Relaxed structures: P4/nmm ZrS(001) on R-3m SrCN2(01-12)

10 cells of ZrS(001) on 6 of SrCN2(01-12), with [3-10] along [01-1-1]; the film is strained by +4.4% and −2.6% in the plane and −1.3% along its normal. The learned potential PET-MAD placed the film on the substrate, for up to three pairs of terminations. DFT then relaxed up to 6 Å on each side of the interface, with the rest of the substrate held and the rest of the film rigid, and the same atoms of each slab alone.

The interface (36 C, 72 N, 60 S, 36 Sr and 60 Zr atoms), relaxed in r2SCAN+rVV10:
264
Lattice="0 11.066 0 -11.8565 0 0 0 0 48" pbc="T T F"
N -11.855 2.302 7.424
N -7.903 2.302 7.424
N -3.95 2.302 7.424
N -11.855 7.835 7.424
N -7.903 7.835 7.424
N -3.95 7.835 7.424
C -11.854 1.136 7.777
C -7.902 1.136 7.777
C -3.95 1.136 7.777
Sr -9.877 3.843 7.821
Sr -5.925 3.843 7.821
Sr -1.973 3.843 7.821
C -11.854 6.669 7.777
C -7.902 6.669 7.777
C -3.95 6.669 7.777
Sr -9.877 9.376 7.821
Sr -5.925 9.376 7.821
Sr -1.973 9.376 7.821
N -11.853 5.491 8.16
N -7.901 5.491 8.16
N -3.949 5.491 8.16
N -11.853 11.024 8.16
N -7.901 11.024 8.16
N -3.949 11.024 8.16
N -9.881 3.756 10.385
N -5.929 3.756 10.385
N -1.977 3.756 10.385
N -9.881 9.289 10.385
N -5.929 9.289 10.385
N -1.977 9.289 10.385
Sr -7.904 5.396 10.821
Sr -3.952 5.396 10.821
Sr 0.001 5.396 10.821
Sr -7.904 10.929 10.821
Sr -3.952 10.929 10.821
Sr 0.001 10.929 10.821
C -9.882 2.625 10.86
C -5.929 2.625 10.86
C -1.977 2.625 10.86
C -9.882 8.158 10.86
C -5.929 8.158 10.86
C -1.977 8.158 10.86
N -9.881 1.496 11.34
N -5.929 1.496 11.34
N -1.977 1.496 11.34
N -9.881 7.029 11.34
N -5.929 7.029 11.34
N -1.977 7.029 11.34
N -7.904 5.188 13.454
N -3.952 5.188 13.454
N 0 5.188 13.454
N -7.904 10.721 13.454
N -3.952 10.721 13.454
N 0 10.721 13.454
Sr -9.88 1.298 13.962
Sr -5.928 1.298 13.962
Sr -1.976 1.298 13.962
C -7.904 4.065 13.962
C -3.952 4.065 13.962
C 0 4.065 13.962
Sr -9.88 6.831 13.962
Sr -5.928 6.831 13.962
Sr -1.976 6.831 13.962
C -7.904 9.598 13.962
C -3.952 9.598 13.962
C 0 9.598 13.962
N -7.904 2.942 14.47
N -3.952 2.942 14.47
N 0 2.942 14.47
N -7.904 8.475 14.47
N -3.952 8.475 14.47
N 0 8.475 14.47
N -9.88 1.066 16.572
N -5.928 1.066 16.572
N -1.976 1.066 16.572
N -9.88 6.599 16.572
N -5.928 6.599 16.572
N -1.976 6.599 16.572
Sr -7.904 2.71 17.08
Sr -3.952 2.71 17.08
Sr 0 2.71 17.08
C -9.88 5.476 17.08
C -5.928 5.476 17.08
C -1.976 5.476 17.08
Sr -7.904 8.243 17.08
Sr -3.952 8.243 17.08
Sr 0 8.243 17.08
C -9.88 11.009 17.08
C -5.928 11.009 17.08
C -1.976 11.009 17.08
N -9.88 4.354 17.588
N -5.928 4.354 17.588
N -1.976 4.354 17.588
N -9.88 9.887 17.588
N -5.928 9.887 17.588
N -1.976 9.887 17.588
N -0.046 7.971 19.626
N -7.867 8.053 19.649
N -7.876 2.438 19.655
N -11.799 2.452 19.729
N -3.868 2.523 19.673
N -4.058 8.075 19.708
C -3.89 1.371 20.099
C -11.826 6.84 20.096
C -7.832 6.916 20.113
C -4.001 6.92 20.127
Sr -5.995 9.783 20.145
C -11.8 1.311 20.185
C -8.025 1.329 20.161
Sr -9.789 4.125 20.172
Sr -5.884 4.079 20.214
Sr -1.927 4.161 20.195
Sr -1.995 9.597 20.206
Sr -9.922 9.484 20.253
N -3.914 0.223 20.535
N -11.744 5.714 20.578
N -7.804 5.789 20.599
N -3.942 5.771 20.559
N -11.809 0.175 20.668
N -8.161 0.22 20.68
N -1.784 7.449 22.673
N -6.141 9.761 22.744
N -6.038 2.021 22.766
N -1.927 4.057 22.843
N -9.635 4.278 22.768
N -9.779 7.935 22.811
C -5.95 3.235 22.888
N -5.861 4.466 22.894
C -1.917 8.65 22.855
N -2.055 9.873 22.929
Sr -4.12 0.35 23.102
Sr -11.69 5.975 23.12
Sr -7.945 0.453 23.221
Sr -0.233 0.535 23.222
Sr -3.774 5.95 23.152
Sr -7.788 6.092 23.168
C -2.165 3 23.419
C -10.171 3.388 23.426
C -5.737 8.793 23.384
C -9.894 9.014 23.383
N -10.001 10.127 23.928
N -2.382 1.923 23.989
N -5.337 7.829 24.029
N -10.736 2.522 24.089
S -3.904 10.34 25.924
S -8.494 1.441 25.99
S -5.109 2.606 26.016
S -9.788 4.901 26.007
S -6.366 5.842 26.047
S -2.698 6.933 25.988
S -11.111 8.058 26.008
S -7.485 9.253 25.978
S -0.374 0.35 26.078
S -1.474 3.789 26.148
Zr -2.657 1.561 26.447
Zr -10.905 2.563 26.425
Zr -5.119 8.063 26.432
Zr -9.892 10.335 26.45
Zr -1.611 9.223 26.643
Zr -6.17 0.326 26.711
Zr -7.488 3.673 26.722
Zr -8.698 7.113 26.747
Zr -3.948 4.779 26.771
Zr -0.329 5.906 26.819
Zr -0.295 0.333 28.632
Zr -8.636 1.457 28.635
Zr -7.476 9.253 28.649
Zr -3.909 10.347 28.592
Zr -5.061 2.568 28.706
Zr -1.584 3.736 28.731
Zr -9.832 4.801 28.691
Zr -6.261 5.89 28.693
Zr -2.691 7.005 28.685
Zr -11.006 8.12 28.702
S -2.681 1.456 29.191
S -11.028 2.576 29.189
S -5.083 8.129 29.2
S -1.537 9.24 29.24
S -9.819 10.335 29.226
S -6.269 0.367 29.269
S -7.471 3.68 29.285
S -3.922 4.814 29.324
S -0.329 5.907 29.347
S -8.609 7.014 29.296
S -0.338 0.373 31.539
S -8.637 1.479 31.539
S -5.08 2.586 31.539
S -1.523 3.693 31.539
S -9.823 4.799 31.539
S -6.266 5.906 31.539
S -2.709 7.012 31.539
S -11.008 8.119 31.539
S -7.451 9.226 31.539
S -3.894 10.332 31.539
Zr -6.264 0.372 32.114
Zr -2.707 1.478 32.114
Zr -11.007 2.585 32.114
Zr -7.45 3.692 32.114
Zr -3.893 4.798 32.114
Zr -0.336 5.905 32.114
Zr -8.636 7.011 32.114
Zr -5.079 8.118 32.114
Zr -1.522 9.225 32.114
Zr -9.821 10.331 32.114
Zr -0.336 0.373 34.207
Zr -8.636 1.479 34.207
Zr -5.079 2.586 34.207
Zr -1.522 3.692 34.207
Zr -9.822 4.799 34.207
Zr -6.264 5.906 34.207
Zr -2.708 7.012 34.207
Zr -11.007 8.119 34.207
Zr -7.45 9.225 34.207
Zr -3.893 10.332 34.207
S -6.266 0.373 34.781
S -2.709 1.479 34.781
S -11.009 2.586 34.781
S -7.452 3.692 34.781
S -3.895 4.799 34.781
S -0.338 5.906 34.781
S -8.637 7.012 34.781
S -5.08 8.119 34.781
S -1.523 9.225 34.781
S -9.823 10.332 34.781
S -0.335 0.361 37.088
S -8.635 1.467 37.088
S -5.078 2.574 37.088
S -1.521 3.68 37.088
S -9.82 4.787 37.088
S -6.263 5.894 37.088
S -2.706 7 37.088
S -11.006 8.107 37.088
S -7.449 9.213 37.088
S -3.892 10.32 37.088
Zr -6.263 0.359 37.764
Zr -2.705 1.466 37.764
Zr -11.005 2.572 37.764
Zr -7.448 3.679 37.764
Zr -3.891 4.786 37.764
Zr -0.334 5.892 37.764
Zr -8.634 6.999 37.764
Zr -5.077 8.105 37.764
Zr -1.52 9.212 37.764
Zr -9.819 10.319 37.764
Zr -0.344 0.362 39.716
Zr -8.644 1.468 39.716
Zr -5.087 2.575 39.716
Zr -1.53 3.682 39.716
Zr -9.829 4.788 39.716
Zr -6.272 5.895 39.716
Zr -2.716 7.001 39.716
Zr -11.015 8.108 39.716
Zr -7.458 9.215 39.716
Zr -3.901 10.321 39.716
S -6.276 0.361 40.423
S -2.719 1.468 40.423
S -11.019 2.575 40.423
S -7.462 3.681 40.423
S -3.905 4.788 40.423
S -0.348 5.894 40.423
S -8.647 7.001 40.423
S -5.09 8.108 40.423
S -1.533 9.214 40.423
S -9.833 10.321 40.423

The strained slab of P4/nmm ZrS(001) alone (60 S and 60 Zr atoms), relaxed in r2SCAN+rVV10:
120
Lattice="0 11.066 0 -11.8565 0 0 0 0 28" pbc="T T F"
S -0.282 0.454 6.815
S -8.581 1.56 6.815
S -5.024 2.667 6.815
S -1.467 3.774 6.815
S -9.767 4.88 6.815
S -6.21 5.987 6.815
S -2.653 7.093 6.815
S -10.953 8.2 6.815
S -7.396 9.307 6.815
S -3.839 10.413 6.815
Zr -6.211 0.454 7.515
Zr -2.654 1.561 7.515
Zr -10.954 2.667 7.515
Zr -7.397 3.774 7.515
Zr -3.84 4.881 7.515
Zr -0.283 5.987 7.515
Zr -8.582 7.094 7.515
Zr -5.025 8.2 7.515
Zr -1.468 9.307 7.515
Zr -9.768 10.414 7.515
Zr -0.277 0.452 9.519
Zr -8.577 1.559 9.519
Zr -5.02 2.666 9.519
Zr -1.463 3.772 9.519
Zr -9.762 4.879 9.519
Zr -6.206 5.986 9.519
Zr -2.649 7.092 9.519
Zr -10.948 8.199 9.519
Zr -7.391 9.305 9.519
Zr -3.834 10.412 9.519
S -6.206 0.453 10.098
S -2.649 1.559 10.098
S -10.949 2.666 10.098
S -7.392 3.772 10.098
S -3.835 4.879 10.098
S -0.278 5.986 10.098
S -8.577 7.092 10.098
S -5.02 8.199 10.098
S -1.463 9.306 10.098
S -9.763 10.412 10.098
S -0.28 0.454 12.382
S -8.579 1.56 12.382
S -5.022 2.667 12.382
S -1.465 3.773 12.382
S -9.765 4.88 12.382
S -6.208 5.987 12.382
S -2.651 7.093 12.382
S -10.95 8.2 12.382
S -7.393 9.306 12.382
S -3.837 10.413 12.382
Zr -6.206 0.453 12.957
Zr -2.649 1.559 12.957
Zr -10.949 2.666 12.957
Zr -7.392 3.772 12.957
Zr -3.835 4.879 12.957
Zr -0.278 5.986 12.957
Zr -8.578 7.092 12.957
Zr -5.021 8.199 12.957
Zr -1.464 9.306 12.957
Zr -9.763 10.412 12.957
Zr -0.278 0.454 15.051
Zr -8.578 1.56 15.051
Zr -5.021 2.667 15.051
Zr -1.464 3.773 15.051
Zr -9.764 4.88 15.051
Zr -6.207 5.986 15.051
Zr -2.65 7.093 15.051
Zr -10.949 8.2 15.051
Zr -7.392 9.306 15.051
Zr -3.835 10.413 15.051
S -6.208 0.454 15.624
S -2.651 1.56 15.624
S -10.951 2.667 15.624
S -7.394 3.773 15.624
S -3.837 4.88 15.624
S -0.28 5.986 15.624
S -8.579 7.093 15.624
S -5.022 8.2 15.624
S -1.465 9.306 15.624
S -9.765 10.413 15.624
S -0.277 0.441 17.932
S -8.577 1.548 17.932
S -5.02 2.655 17.932
S -1.463 3.761 17.932
S -9.762 4.868 17.932
S -6.205 5.974 17.932
S -2.648 7.081 17.932
S -10.948 8.188 17.932
S -7.391 9.294 17.932
S -3.834 10.401 17.932
Zr -6.205 0.44 18.607
Zr -2.647 1.547 18.607
Zr -10.947 2.653 18.607
Zr -7.39 3.76 18.607
Zr -3.833 4.867 18.607
Zr -0.276 5.973 18.607
Zr -8.576 7.08 18.607
Zr -5.019 8.186 18.607
Zr -1.462 9.293 18.607
Zr -9.761 10.399 18.607
Zr -0.286 0.443 20.559
Zr -8.586 1.549 20.559
Zr -5.029 2.656 20.559
Zr -1.472 3.762 20.559
Zr -9.771 4.869 20.559
Zr -6.214 5.976 20.559
Zr -2.658 7.082 20.559
Zr -10.957 8.189 20.559
Zr -7.4 9.295 20.559
Zr -3.843 10.402 20.559
S -6.218 0.442 21.267
S -2.661 1.549 21.267
S -10.961 2.655 21.267
S -7.404 3.762 21.267
S -3.847 4.869 21.267
S -0.29 5.975 21.267
S -8.589 7.082 21.267
S -5.032 8.188 21.267
S -1.475 9.295 21.267
S -9.775 10.402 21.267
